Relaxed structures: Fd-3m LaMg2(100) on Fm-3m Au(100)

2 cells of LaMg2(100) on 9 of Au(100), with [010] along [011]; the film is strained by −0.4% and −0.4% in the plane and +0.4% along its normal. The learned potential PET-MAD placed the film on the substrate, for up to three pairs of terminations. DFT then relaxed up to 6 Å on each side of the interface, with the rest of the substrate held and the rest of the film rigid, and the same atoms of each slab alone.

The interface (54 Au, 12 La and 24 Mg atoms), relaxed in r2SCAN+rVV10:
90
Lattice="8.722 0 0 0 8.722 0 0 0 38.4" pbc="T T F"
Au 1.456 1.448 7.322
Au 4.364 1.448 7.322
Au 7.271 1.448 7.322
Au 1.456 4.355 7.322
Au 4.364 4.355 7.322
Au 7.271 4.355 7.322
Au 1.456 7.262 7.322
Au 4.364 7.262 7.322
Au 7.271 7.262 7.322
Au 0.001 2.9 9.359
Au 2.908 2.9 9.359
Au 5.816 2.9 9.359
Au 0.001 5.807 9.359
Au 2.908 5.807 9.359
Au 5.816 5.807 9.359
Au 0.001 8.715 9.359
Au 2.908 8.715 9.359
Au 5.816 8.715 9.359
Au 1.46 1.457 11.427
Au 4.368 1.457 11.427
Au 7.275 1.457 11.427
Au 1.46 4.364 11.427
Au 4.368 4.364 11.427
Au 7.275 4.364 11.427
Au 1.46 7.271 11.427
Au 4.368 7.271 11.427
Au 7.275 7.271 11.427
Au 5.826 0.025 13.401
Au 8.695 0.041 13.403
Au 2.962 0.077 13.44
Au 2.887 2.924 13.525
Au 5.753 2.915 13.521
Au 8.693 2.912 13.525
Au 8.71 5.747 13.46
Au 2.939 5.797 13.469
Au 5.831 5.764 13.502
Au 1.427 7.365 15.269
Au 4.479 7.428 15.38
Au 7.175 1.401 15.477
Au 7.378 7.181 15.492
Au 1.392 1.419 15.574
Au 4.307 4.278 15.596
Au 1.322 4.375 15.622
Au 7.264 4.201 15.743
Au 4.323 1.471 15.812
Au 2.911 6.245 17.216
Au 5.76 5.835 17.39
Au 2.6 2.922 17.644
Au 6.112 8.562 17.646
Au 0.341 7.799 17.822
La 8.367 1.964 18.143
Au 2.931 0.119 18.221
Au 0.737 5.066 18.394
Au 5.091 2.126 18.773
Au 6.87 4.283 19.38
Mg 7.294 6.867 19.542
La 3.859 4.937 19.574
Mg 4.861 8.448 20.128
Mg 2.71 1.893 20.288
Mg 0.439 4.142 20.787
La 1.653 7.43 20.81
La 5.957 2.646 21.694
Mg 5.018 6.226 22.513
Mg 7.231 8.254 22.504
Mg 0.614 1.766 22.564
Mg 2.761 4.034 22.684
La 3.864 0.711 23.652
La 8.283 5.176 23.854
Mg 7.182 1.843 24.805
Mg 5.001 4.024 24.805
Mg 2.821 6.204 24.805
Mg 0.64 8.385 24.805
La 1.73 2.934 25.904
La 6.091 7.295 25.904
Mg 5.003 1.841 26.969
Mg 7.181 4.021 26.972
Mg 0.641 6.202 26.969
Mg 2.82 8.382 26.972
La 8.267 0.757 28.164
La 3.906 5.118 28.164
Mg 2.832 1.828 29.141
Mg 0.622 4.036 29.146
Mg 7.193 6.189 29.141
Mg 4.983 8.397 29.146
La 6.09 2.922 30.171
La 1.729 7.283 30.171
Mg 0.635 1.83 31.204
Mg 2.829 4.025 31.206
Mg 4.996 6.191 31.204
Mg 7.19 8.386 31.206

The strained slab of Fd-3m LaMg2(100) alone (12 La and 24 Mg atoms), relaxed in r2SCAN+rVV10:
36
Lattice="8.722 0 0 0 8.722 0 0 0 25.6" pbc="T T F"
La 8.026 0.981 6.975
La 4.097 4.909 6.975
Mg 2.765 1.791 7.735
Mg 0.632 4.103 7.734
Mg 7.216 6.242 7.735
Mg 4.903 8.374 7.734
La 6.059 2.947 8.718
La 1.697 7.31 8.836
Mg 0.576 1.869 9.964
Mg 2.82 4.027 9.963
Mg 4.98 6.186 9.963
Mg 7.138 8.43 9.964
La 3.865 0.754 11.151
La 8.252 5.14 11.151
Mg 7.149 1.857 12.16
Mg 4.969 4.037 12.16
Mg 2.788 6.218 12.16
Mg 0.608 8.398 12.16
La 1.698 2.947 13.259
La 6.059 7.308 13.259
Mg 4.97 1.855 14.323
Mg 7.148 4.035 14.326
Mg 0.609 6.216 14.323
Mg 2.787 8.396 14.326
La 8.235 0.77 15.518
La 3.874 5.131 15.518
Mg 2.8 1.841 16.495
Mg 0.59 4.049 16.5
Mg 7.161 6.202 16.495
Mg 4.951 8.41 16.5
La 6.058 2.936 17.525
La 1.697 7.297 17.525
Mg 0.602 1.843 18.558
Mg 2.796 4.039 18.561
Mg 4.963 6.204 18.558
Mg 7.157 8.4 18.561
